Relaxed structures: Mo(110) on CaMoO4(001) (scheelite structure)

The metal film is strained to fit the substrate, and the learned potential PET-MAD placed it. DFT then relaxed the substrate's upper half and the film's two nearest planes, with the rest of the film rigid.

The interface (12 Ca, 60 Mo and 48 O atoms), relaxed in r2SCAN+rVV10:
120
Lattice="5.202 0 0 0 15.606 0 0 0 30.1155" pbc="T T F"
O 4.338 1.443 5.5
O 0.867 3.759 5.501
O 4.338 6.645 5.5
O 0.867 8.961 5.501
O 4.338 11.847 5.5
O 0.867 14.163 5.501
Ca 2.603 0 6.517
Mo 0.002 2.601 6.484
Ca 2.603 5.202 6.517
Mo 0.002 7.803 6.484
Ca 2.603 10.404 6.517
Mo 0.002 13.005 6.484
O 1.293 1.712 7.385
O 3.912 3.489 7.385
O 1.293 6.914 7.385
O 3.912 8.691 7.385
O 1.293 12.116 7.385
O 3.912 13.893 7.385
O 3.952 0.84 8.303
O 1.252 4.361 8.304
O 3.952 6.042 8.303
O 1.252 9.563 8.304
O 3.952 11.244 8.303
O 1.252 14.765 8.304
Ca 2.602 2.601 9.239
Ca 2.602 7.803 9.239
Ca 2.602 13.005 9.239
Mo 0.001 -0.001 9.254
Mo 0.001 5.201 9.254
Mo 0.001 10.403 9.254
O 0.794 1.262 10.218
O 4.408 3.94 10.218
O 0.794 6.464 10.218
O 4.408 9.142 10.218
O 0.794 11.666 10.218
O 4.408 14.344 10.218
O 3.458 1.229 11.011
O 1.752 3.971 11.01
O 3.385 6.463 11.223
O 1.8 9.105 11.17
O 3.413 11.698 11.166
O 1.825 14.339 11.226
Ca 0.008 2.601 11.985
Mo 2.461 5.205 12.065
Mo 2.612 10.399 12.081
Mo 2.758 15.594 12.064
Ca 5.152 7.831 12.199
Ca 0.064 12.97 12.202
O 1.189 6.026 12.989
O 4.038 14.784 12.988
O 1.597 0.944 13.055
O 3.635 4.256 13.053
O 3.86 9.637 13.078
O 1.372 11.168 13.081
O 4.078 1.713 13.796
O 1.16 3.495 13.78
O 3.749 6.954 14.247
O 1.161 8.493 14.292
O 4.083 12.309 14.286
O 1.497 13.854 14.256
Mo 2.617 2.606 14.406
Ca 0.206 0.106 14.77
Ca 5.033 5.093 14.769
Ca 0.02 10.401 14.891
Mo 2.469 7.713 15.248
Mo 2.779 13.091 15.25
O 1.922 1.515 15.723
O 3.3 3.701 15.728
O 1.43 6.264 16.012
O 3.317 9.237 15.996
O 1.928 11.565 15.992
O 3.829 14.528 16.019
Mo 1.717 1.291 17.689
Mo 3.549 3.885 17.692
Mo 2.681 6.422 17.78
Mo 0.075 6.532 17.751
Mo 4.425 9.016 17.766
Mo 1.78 9.126 17.828
Mo 3.481 11.66 17.827
Mo 0.833 11.763 17.767
Mo 5.187 14.251 17.751
Mo 2.582 14.364 17.787
Mo 4.389 1.3 17.986
Mo 0.875 3.876 17.981
Mo 0.033 2.587 20.025
Mo 1.794 5.181 20.024
Mo 4.376 5.219 20.046
Mo 0.921 7.781 20.001
Mo 3.53 7.799 20.007
Mo 0.029 10.39 20.003
Mo 2.631 10.39 20.014
Mo 1.732 12.981 20.009
Mo 4.34 12.999 20.001
Mo 0.887 15.56 20.049
Mo 3.47 15.599 20.026
Mo 2.633 2.587 20.059
Mo 1.765 1.286 22.285
Mo 4.366 1.286 22.285
Mo 0.898 3.887 22.285
Mo 3.499 3.887 22.285
Mo 0.031 6.488 22.285
Mo 2.632 6.488 22.285
Mo 1.765 9.089 22.285
Mo 4.366 9.089 22.285
Mo 0.898 11.69 22.285
Mo 3.499 11.69 22.285
Mo 0.031 14.291 22.285
Mo 2.632 14.291 22.285
Mo 0.031 2.587 24.508
Mo 2.632 2.587 24.508
Mo 1.765 5.188 24.508
Mo 4.366 5.188 24.508
Mo 0.898 7.789 24.508
Mo 3.499 7.789 24.508
Mo 0.031 10.39 24.508
Mo 2.632 10.39 24.508
Mo 1.765 12.991 24.508
Mo 4.366 12.991 24.508
Mo 0.898 15.592 24.508
Mo 3.499 15.592 24.508

The substrate's slab alone (12 Ca, 12 Mo and 48 O atoms), relaxed in r2SCAN+rVV10:
72
Lattice="5.202 0 0 0 15.606 0 0 0 30.1155" pbc="T T F"
O 4.338 1.443 5.5
O 0.867 3.759 5.501
O 4.338 6.645 5.5
O 0.867 8.961 5.501
O 4.338 11.847 5.5
O 0.867 14.163 5.501
Ca 2.603 0 6.517
Mo 0.002 2.601 6.484
Ca 2.603 5.202 6.517
Mo 0.002 7.803 6.484
Ca 2.603 10.404 6.517
Mo 0.002 13.005 6.484
O 1.293 1.712 7.385
O 3.912 3.489 7.385
O 1.293 6.914 7.385
O 3.912 8.691 7.385
O 1.293 12.116 7.385
O 3.912 13.893 7.385
O 3.952 0.84 8.303
O 1.252 4.361 8.304
O 3.952 6.042 8.303
O 1.252 9.563 8.304
O 3.952 11.244 8.303
O 1.252 14.765 8.304
Ca 2.602 2.601 9.239
Ca 2.602 7.803 9.239
Ca 2.602 13.005 9.239
Mo 0.001 -0.001 9.254
Mo 0.001 5.201 9.254
Mo 0.001 10.403 9.254
O 0.794 1.262 10.218
O 4.408 3.94 10.218
O 0.794 6.464 10.218
O 4.408 9.142 10.218
O 0.794 11.666 10.218
O 4.408 14.344 10.218
O 3.402 1.24 11.126
O 1.799 3.962 11.125
O 3.402 6.442 11.126
O 1.799 9.164 11.125
O 3.402 11.644 11.126
O 1.799 14.366 11.125
Mo 2.602 -0.001 12.104
Ca 0.001 2.601 12.098
Mo 2.602 5.201 12.104
Ca 0.001 7.803 12.098
Mo 2.602 10.403 12.104
Ca 0.001 13.005 12.098
O 1.35 0.854 13.045
O 3.854 4.347 13.044
O 1.35 6.056 13.045
O 3.854 9.549 13.044
O 1.35 11.258 13.045
O 3.854 14.751 13.044
O 3.889 1.703 13.953
O 1.316 3.498 13.951
O 3.889 6.905 13.953
O 1.316 8.7 13.951
O 3.889 12.107 13.953
O 1.316 13.902 13.951
Ca 0.001 0 14.825
Ca 0.001 5.202 14.825
Ca 0.001 10.404 14.825
Mo 2.602 2.601 14.852
Mo 2.602 7.803 14.852
Mo 2.602 13.005 14.852
O 1.731 1.451 15.838
O 3.472 3.753 15.838
O 1.731 6.653 15.838
O 3.472 8.955 15.838
O 1.731 11.855 15.838
O 3.472 14.157 15.838

The strained film alone (48 Mo atoms), relaxed in r2SCAN+rVV10:
48
Lattice="5.202 0 0 0 15.606 0 0 0 30.1155" pbc="T T F"
Mo 1.88 0.637 18.055
Mo 4.481 0.637 18.055
Mo 1.013 3.238 18.055
Mo 3.614 3.238 18.055
Mo 0.146 5.839 18.055
Mo 2.747 5.839 18.055
Mo 1.88 8.44 18.055
Mo 4.481 8.44 18.055
Mo 1.013 11.041 18.055
Mo 3.614 11.041 18.055
Mo 0.146 13.642 18.055
Mo 2.747 13.642 18.055
Mo 0.149 1.941 20.238
Mo 2.75 1.941 20.238
Mo 1.883 4.543 20.238
Mo 4.484 4.543 20.238
Mo 1.016 7.143 20.238
Mo 3.617 7.143 20.238
Mo 0.149 9.745 20.238
Mo 2.75 9.745 20.238
Mo 1.883 12.345 20.238
Mo 4.484 12.345 20.238
Mo 1.016 14.946 20.238
Mo 3.617 14.946 20.238
Mo 1.881 0.639 22.51
Mo 4.482 0.639 22.51
Mo 1.014 3.24 22.51
Mo 3.615 3.24 22.51
Mo 0.147 5.841 22.51
Mo 2.748 5.841 22.51
Mo 1.881 8.442 22.51
Mo 4.482 8.442 22.51
Mo 1.014 11.043 22.51
Mo 3.615 11.043 22.51
Mo 0.147 13.644 22.51
Mo 2.748 13.644 22.51
Mo 0.147 1.94 24.733
Mo 2.748 1.94 24.733
Mo 1.881 4.541 24.733
Mo 4.482 4.541 24.733
Mo 1.014 7.142 24.733
Mo 3.615 7.142 24.733
Mo 0.147 9.743 24.733
Mo 2.748 9.743 24.733
Mo 1.881 12.344 24.733
Mo 4.482 12.344 24.733
Mo 1.014 14.945 24.733
Mo 3.615 14.945 24.733
